Relaxed crystal structures

CsHf3Te3 (P63/m), relaxed in r2SCAN+rVV10:
{"group": "P6_3/m", "cell": {"a": 10.325, "c": 5.037}, "sites": [["Cs", "2c", "1/3", "2/3", 0.25], ["Hf", "6h", 0.1884, 0.1599, 0.75], ["Te", "6h", 0.3582, 0.3022, 0.25]]}

CsHf2PTe2 (P-3m1), relaxed in r2SCAN+rVV10:
{"group": "P-3m1", "cell": {"a": 3.957, "c": 12.018}, "sites": [["P", "1a", 0, 0, 0], ["Hf", "2d", "1/3", "2/3", 0.1065], ["Te", "2d", "1/3", "2/3", 0.7407], ["Cs", "1b", 0, 0, 0.5]]}

Cs2Hf6P3Te6 (P-31m), relaxed in r2SCAN+rVV10:
{"group": "P-31m", "cell": {"a": 6.725, "c": 12.265}, "sites": [["P", "1a", 0, 0, 0], ["P", "2c", "1/3", "2/3", 0], ["Hf", "6k", 0.3414, 0, 0.1091], ["Te", "6k", 0.6726, 0, 0.2593], ["Cs", "2d", "1/3", "2/3", 0.5]]}

K2Hf6P3Te6 (P-31m), relaxed in r2SCAN+rVV10:
{"group": "P-31m", "cell": {"a": 6.704, "c": 11.58}, "sites": [["P", "1a", 0, 0, 0], ["P", "2c", "1/3", "2/3", 0], ["Hf", "6k", 0.3333, 0, 0.1155], ["Te", "6k", 0.6698, 0, 0.2755], ["K", "2d", "1/3", "2/3", 0.5]]}

Na2Hf6P3Te6 (P-31m), relaxed in r2SCAN+rVV10:
{"group": "P-31m", "cell": {"a": 6.682, "c": 10.807}, "sites": [["P", "1a", 0, 0, 0], ["P", "2c", "1/3", "2/3", 0], ["Hf", "6k", 0.3287, 0, 0.1241], ["Te", "6k", 0.6681, 0, 0.2964], ["Na", "2d", "1/3", "2/3", 0.5]]}

CsHf2Te4 (P2/m), relaxed in r2SCAN+rVV10:
{"group": "P2/m", "cell": {"a": 6.897, "b": 4.052, "c": 9.408, "beta": 90.45}, "sites": [["Hf", "1a", 0, 0, 0], ["Hf", "1e", 0.5, 0.5, 0], ["Te", "2m", 0.3387, 0, 0.1843], ["Te", "2n", 0.8353, 0.5, 0.1837], ["Cs", "1c", 0, 0, 0.5]]}

CsHf2Te3Se (P21/m), relaxed in r2SCAN+rVV10:
{"group": "P2_1/m", "cell": {"a": 6.777, "b": 7.971, "c": 9.224, "beta": 94.23}, "sites": [["Hf", "2a", 0, 0, 0], ["Hf", "2e", 0.5138, 0.25, 0.0047], ["Te", "4f", 0.3563, 0.0025, 0.1941], ["Se", "2e", 0.8584, 0.25, 0.1634], ["Te", "2e", 0.8431, 0.75, 0.1852], ["Cs", "2c", 0, 0, 0.5]]}

CsHf2Te3Se (P21/m), relaxed in LDA:
{"group": "P2_1/m", "cell": {"a": 6.618, "b": 7.784, "c": 9.072, "beta": 93.59}, "sites": [["Hf", "2a", 0, 0, 0], ["Hf", "2e", 0.5139, 0.25, 0.0054], ["Te", "4f", 0.3537, 0.0023, 0.1966], ["Se", "2e", 0.8574, 0.25, 0.1674], ["Te", "2e", 0.8404, 0.75, 0.1886], ["Cs", "2c", 0, 0, 0.5]]}

CsHf2Te3Se (P21/m), relaxed in r2SCAN+rVV10:
{"group": "P2_1/m", "cell": {"a": 6.83, "b": 7.873, "c": 9.371, "beta": 98.84}, "sites": [["Hf", "2a", 0, 0, 0], ["Hf", "2e", 0.5067, 0.25, -0.0041], ["Te", "4f", 0.3741, 0.008, 0.1923], ["Se", "2e", 0.8697, 0.25, 0.1529], ["Te", "2e", 0.8681, 0.75, 0.1947], ["Cs", "2e", 0.7204, 0.25, 0.4888]]}

CsHf2Te3Se (P21/m), relaxed in r2SCAN+rVV10:
{"group": "P2_1/m", "cell": {"a": 6.806, "b": 7.906, "c": 18.812, "beta": 104.25}, "sites": [["Hf", "4f", 0.0183, 0.0006, 0.2615], ["Hf", "2e", 0.5108, 0.25, 0.2606], ["Hf", "2e", 0.5008, 0.75, 0.2597], ["Se", "4f", 0.4032, 0.0009, 0.3416], ["Te", "2e", 0.9163, 0.25, 0.3589], ["Te", "2e", 0.9032, 0.75, 0.3569], ["Te", "4f", 0.6143, -0.0007, 0.1646], ["Te", "2e", 0.1161, 0.25, 0.1629], ["Te", "2e", 0.1028, 0.75, 0.162], ["Cs", "2e", 0.609, 0.25, 0.5028], ["Cs", "2e", 0.3197, 0.75, -0.0011]]}

CsHf2Te3Se (R-3m), relaxed in r2SCAN+rVV10:
{"group": "R-3m", "cell": {"a": 7.897, "c": 28.516}, "sites": [["Hf", "3a", 0, 0, 0], ["Hf", "9e", 0.5, 0, 0], ["Se", "6c", 0, 0, 0.3838], ["Te", "18h", 0.8343, 0.1657, 0.0622], ["Cs", "6c", 0, 0, 0.1678]]}
